Relaxed structures: Cc Cu2GeSe3(010) on Pm-3m SrTiO3(110)

1 cell of Cu2GeSe3(010) on 2 of SrTiO3(110), with [001] along [1-11]; the film is strained by +0.1% and −0.8% in the plane and +0.2% along its normal. The learned potential PET-MAD placed the film on the substrate, for up to three pairs of terminations. DFT then relaxed up to 6 Å on each side of the interface, with the rest of the substrate held and the rest of the film rigid, and the same atoms of each slab alone.

The strained slab of Cc Cu2GeSe3(010) alone (16 Cu, 8 Ge and 24 Se atoms), relaxed in r2SCAN+rVV10:
48
Lattice="3.902 5.5182 0 -3.902 5.5182 0 0 0 35.84" pbc="T T F"
Se -0.017 7.025 6.831
Se -0.037 1.45 6.946
Ge 1.916 8.024 7.641
Cu -1.964 7.975 7.712
Cu 0.009 5.851 8.914
Cu 0.01 0.213 9.009
Se -1.916 4.369 9.052
Se 1.928 4.373 9.087
Se -0.027 1.617 11.005
Cu -2.039 2.984 11.005
Ge 2.045 2.998 10.995
Se -0.019 7.029 11.015
Ge 0.089 0.22 13.042
Se -1.963 4.274 13.015
Se 1.91 4.387 13.015
Cu -0.098 5.754 13.027
Cu 1.946 2.956 14.934
Se -0.004 1.598 14.964
Cu -1.955 2.957 15.004
Se -0.002 7.115 14.975
Cu -0.099 0.237 16.913
Se 1.939 4.273 16.925
Se -1.996 4.389 16.923
Ge 0.088 5.736 16.897
Se -0.012 1.514 18.921
Ge -1.862 2.979 18.948
Cu 1.853 2.995 18.933
Se -0.041 7.146 18.921
Cu -0.005 5.715 20.84
Cu -0.004 0.198 20.91
Se -1.955 4.357 20.87
Se 1.949 4.356 20.881
Se -0.045 1.63 22.829
Cu -2.05 2.996 22.819
Ge 2.039 2.976 22.803
Se -0.012 7.032 22.831
Se -1.977 4.277 24.825
Se 1.92 4.375 24.837
Cu -0.098 5.743 24.835
Ge 0.086 0.246 24.859
Se -0.022 1.627 26.762
Cu 1.968 2.997 26.836
Se 0.025 7.119 26.796
Cu -1.969 3.098 26.915
Cu 0.004 10.736 28.113
Ge -0.018 5.283 28.235
Se 1.918 4.221 28.919
Se -1.941 4.269 29.015
